Relaxed surfaces of LiHfZrInS6 (C2/c)

Miller indices refer to the conventional cell with roughly a = 10.5 Å, b = 10.5 Å, c = 16.8 Å, beta = 108.2°. A slab's termination, or an adsorbate's site, needn't be the most stable one. Unless it was free, the lattice is the bulk crystal's, which may come from another functional.

A (001) slab (4 Hf, 4 In, 4 Li, 24 S and 4 Zr atoms), relaxed in r2SCAN+rVV10:
40
Lattice="7.4715 0 0 -0.0685 7.4712 0 0 0 28.3731" pbc="T T F"
S 3.809 3.811 7.318
S 7.295 3.818 7.289
S 7.303 0.007 7.683
S 3.828 7.459 7.666
In 5.568 2.039 7.795
Zr 5.549 5.47 7.818
Li 1.81 3.789 8.628
Hf 0.042 0.037 10.165
Hf 3.68 0.035 10.156
S 1.792 5.732 10.214
S 5.591 1.732 10.34
S 1.866 1.8 10.254
S 5.535 5.7 10.274
Li 5.617 3.717 11.662
S 0.011 0.018 12.733
S 3.632 7.457 12.718
S 3.628 3.636 12.92
S 0.134 3.666 12.888
In 1.804 5.61 12.897
Zr 1.852 1.691 12.952
Zr 3.84 3.697 15.421
S 1.911 1.903 15.453
In 7.392 3.709 15.476
S 1.849 5.397 15.485
S 5.495 5.554 15.64
S 5.562 1.864 15.655
Li 1.779 7.385 16.711
S 3.765 7.43 18.034
S 3.731 3.682 18.119
S 7.268 7.448 18.1
Hf 5.513 1.884 18.217
S 7.269 3.72 18.159
Hf 5.478 5.522 18.208
Li 1.741 3.72 19.746
Zr 0.027 7.437 20.556
In 3.457 7.449 20.578
S 5.562 1.668 20.707
S 5.505 5.733 20.69
S 1.738 1.721 21.055
S 1.694 5.706 21.084

A (010) slab (8 Hf, 8 In, 8 Li, 48 S and 8 Zr atoms), relaxed in r2SCAN+rVV10 with the first 40 atoms held:
80
Lattice="10.5178 0 0 5.1495 15.8542 0 0 0 24.3746" pbc="T T F"
Li 9.176 9.276 10.082
Li 14.325 14.506 10.082
Zr 5.087 10.65 11.322
Zr 7.896 13.131 11.322
Hf 5.259 0 11.445
S 5.274 2.538 11.442
S 2.56 5.39 11.442
Hf 2.575 7.927 11.445
S 5.138 8.003 11.354
S 13.107 10.465 11.447
S 7.716 10.615 11.42
S 5.267 13.166 11.42
S 10.394 13.317 11.447
S 7.845 15.778 11.354
S 7.823 0.076 11.535
S 10.4 2.688 11.469
S 7.951 5.239 11.469
S 10.529 7.851 11.535
Zr 7.771 2.723 11.567
Zr 10.581 5.204 11.567
Li 1.343 1.349 12.807
Li 6.491 6.579 12.807
S 5.256 10.591 13.939
S 7.727 13.19 13.939
S 5.338 0.024 13.998
S 13.014 7.903 13.998
Hf 7.888 0 14.098
S 7.867 2.535 14.087
In 5.247 2.681 14.102
In 2.587 5.247 14.102
S 10.484 5.392 14.087
Hf 10.463 7.927 14.098
S 10.442 10.462 14.109
In 7.821 10.608 14.094
In 5.162 13.174 14.094
S 13.059 13.319 14.109
S 7.913 7.951 14.198
S 15.588 15.83 14.198
S 2.681 2.664 14.258
S 5.153 5.263 14.258
S 2.627 2.567 8.466
S 5.206 5.36 8.466
S 10.572 10.53 8.457
S 12.929 13.252 8.457
S 0.16 0.091 8.586
S 7.674 7.836 8.586
Li 5.147 2.756 8.847
Li 2.687 5.171 8.847
S 5.038 10.337 8.763
S 7.946 13.444 8.763
S 5.151 0.103 8.945
Hf 2.599 0.166 8.948
In 10.548 2.563 8.918
S 7.862 2.794 8.908
S 10.49 5.133 8.908
In 7.803 5.365 8.918
S 2.683 7.824 8.945
Hf 5.234 7.761 8.948
In 12.988 10.792 8.89
In 10.513 12.99 8.89
Li 3.84 9.345 15.568
Li 9.143 14.437 15.568
Zr 10.473 10.609 16.528
Zr 13.028 13.172 16.528
Hf 0.107 0.024 16.62
Hf 7.727 7.903 16.62
S 10.372 8.011 16.617
S 13.129 15.77 16.617
Zr 2.587 2.604 16.722
Zr 5.247 5.323 16.722
S 2.555 0.066 16.782
S 5.278 7.861 16.782
S 5.152 2.754 16.879
S 2.682 5.173 16.879
S 7.939 10.428 16.885
S 5.044 13.353 16.885
S 12.93 10.706 16.991
S 10.571 13.076 16.991
S 10.712 2.347 17.341
S 7.64 5.581 17.341

A (20-1) slab (8 Hf, 8 In, 8 Li, 48 S and 8 Zr atoms), relaxed in r2SCAN+rVV10 with the first 40 atoms held:
80
Lattice="10.6146 0 0 -5.3073 15.8546 0 0 0 24.3389" pbc="T T F"
Li 1.363 14.515 10.129
Li 6.67 9.285 10.204
S 5.283 2.689 11.383
S 7.802 5.263 11.411
S 0.09 8.004 11.416
Zr 0.123 10.651 11.383
S 5.305 13.317 11.449
S -2.754 15.831 11.402
Hf 0 0 11.481
S 0.002 2.537 11.514
In 7.957 2.681 11.488
S 2.665 5.392 11.485
Hf 2.654 7.927 11.481
S 5.217 7.851 11.547
S 2.643 10.462 11.478
In -2.65 13.174 11.475
S 8.061 0.024 11.56
Zr 5.185 5.204 11.58
S -2.494 10.591 11.551
S 0.024 13.166 11.58
Li 3.945 1.339 12.833
Li -1.363 6.57 12.759
S 10.524 0.058 14.046
Zr -0.123 2.706 14.012
S 2.754 7.886 14.032
S 0.024 10.598 14.012
S -2.494 13.172 14.041
S 7.972 2.517 14.107
In 2.65 5.229 14.105
S 5.31 5.372 14.079
Hf 5.307 7.909 14.111
S 5.305 10.447 14.143
In -2.65 10.59 14.117
S 2.643 13.302 14.115
Hf 2.654 15.836 14.111
S 2.494 2.646 14.181
S -0.024 5.22 14.21
S 7.861 7.933 14.19
Zr 0.123 13.113 14.209
S 0.09 15.76 14.176
S 2.758 2.435 8.364
S -2.427 7.805 8.522
S 2.847 13.279 8.51
S 0.132 5.376 8.58
S 5.284 10.718 8.623
S 7.832 2.864 8.731
S -2.777 13.39 8.707
S 5.185 0.13 8.753
S 0.201 10.373 8.811
S 0.139 0.011 8.924
Li 2.655 5.343 8.929
S 2.558 7.92 8.94
Hf 2.736 0.001 9.009
Zr 5.208 2.629 8.96
Li 0.321 2.867 9.016
S 5.157 5.142 8.957
In 8.167 5.371 8.951
Hf 0.008 7.807 9.006
In 2.805 10.793 8.987
Zr 5.263 13.166 9.035
Li 1.495 9.395 15.73
Li -3.78 14.622 15.723
S -0.209 2.752 16.49
Hf 5.296 0.083 16.612
In 3.216 2.674 16.618
S -0.061 7.781 16.637
Hf -2.501 7.886 16.609
S 5.446 7.978 16.608
Zr 5.347 10.602 16.57
In 2.991 13.148 16.623
Zr -0.147 5.207 16.663
S 0.09 13.351 16.663
S 2.602 15.691 16.675
S 2.503 5.075 16.829
S 5.67 2.442 16.87
S -2.702 10.394 16.866
S 5.495 13.041 16.922
S 2.894 0.245 17.139
S 2.922 10.713 17.216
S 8.144 5.595 17.408
